Relaxed structures: P-3m1 MgAl2C2(0001) on P-3m1 La2O3(0001)

4 cells of MgAl2C2(0001) on 3 of La2O3(0001), with [2-1-10] along [1-100]; the film is strained by +1.0% and +1.0% in the plane and −0.3% along its normal. The learned potential PET-MAD placed the film on the substrate, for up to three pairs of terminations. DFT then relaxed up to 6 Å on each side of the interface, with the rest of the substrate held and the rest of the film rigid, and the same atoms of each slab alone.

The strained slab of P-3m1 MgAl2C2(0001) alone (32 Al, 32 C and 16 Mg atoms), relaxed in r2SCAN+rVV10:
80
Lattice="0 6.7967 0 -5.8861 -3.3984 0 0 0 34.56" pbc="T T F"
Al -3.55 0.154 6.657
Al -0.607 1.853 6.657
Al -3.55 3.552 6.657
Al -0.607 5.252 6.657
C -5.512 0.154 7.07
C -2.569 1.853 7.07
C -5.512 3.553 7.07
C -2.569 5.252 7.07
Mg -4.53 -1.545 8.652
Mg -1.587 0.154 8.652
Mg -4.53 1.854 8.652
Mg -1.587 3.553 8.652
C -3.549 0.154 10.215
C -0.606 1.854 10.215
C -3.549 3.553 10.215
C -0.606 5.252 10.215
Al -5.511 0.154 10.672
Al -2.568 1.854 10.672
Al -5.511 3.553 10.672
Al -2.568 5.252 10.672
Al -3.548 0.155 12.395
Al -0.605 1.854 12.395
Al -3.548 3.553 12.395
Al -0.605 5.252 12.395
C -5.511 0.154 12.855
C -2.568 1.853 12.855
C -5.511 3.553 12.855
C -2.568 5.252 12.855
Mg -4.53 -1.544 14.409
Mg -1.587 0.155 14.409
Mg -4.53 1.854 14.409
Mg -1.587 3.553 14.409
C -3.549 0.156 15.963
C -0.606 1.855 15.963
C -3.549 3.555 15.963
C -0.606 5.254 15.963
Al -5.511 0.156 16.423
Al -2.568 1.855 16.423
Al -5.511 3.554 16.423
Al -2.568 5.253 16.423
Al -3.548 0.155 18.139
Al -0.605 1.854 18.139
Al -3.548 3.553 18.139
Al -0.605 5.252 18.139
C -5.511 0.154 18.598
C -2.568 1.853 18.598
C -5.511 3.553 18.598
C -2.568 5.252 18.598
Mg -4.53 -1.544 20.153
Mg -1.587 0.155 20.153
Mg -4.53 1.854 20.153
Mg -1.587 3.553 20.153
C -3.549 0.156 21.707
C -0.606 1.855 21.707
C -3.549 3.555 21.707
C -0.606 5.254 21.707
Al -5.511 0.156 22.167
Al -2.568 1.855 22.167
Al -5.511 3.554 22.167
Al -2.568 5.253 22.167
Al -3.549 0.156 23.889
Al -0.606 1.855 23.889
Al -3.549 3.555 23.889
Al -0.606 5.254 23.889
C -5.51 0.156 24.346
C -2.567 1.855 24.346
C -5.51 3.554 24.346
C -2.567 5.253 24.346
Mg -4.529 -1.539 25.9
Mg -1.586 0.16 25.9
Mg -4.529 1.859 25.9
Mg -1.586 3.559 25.9
C -3.549 0.162 27.489
C -0.606 1.861 27.489
C -3.549 3.56 27.489
C -0.606 5.259 27.489
Al -5.51 0.162 27.911
Al -2.567 1.861 27.911
Al -5.51 3.56 27.911
Al -2.567 5.259 27.911
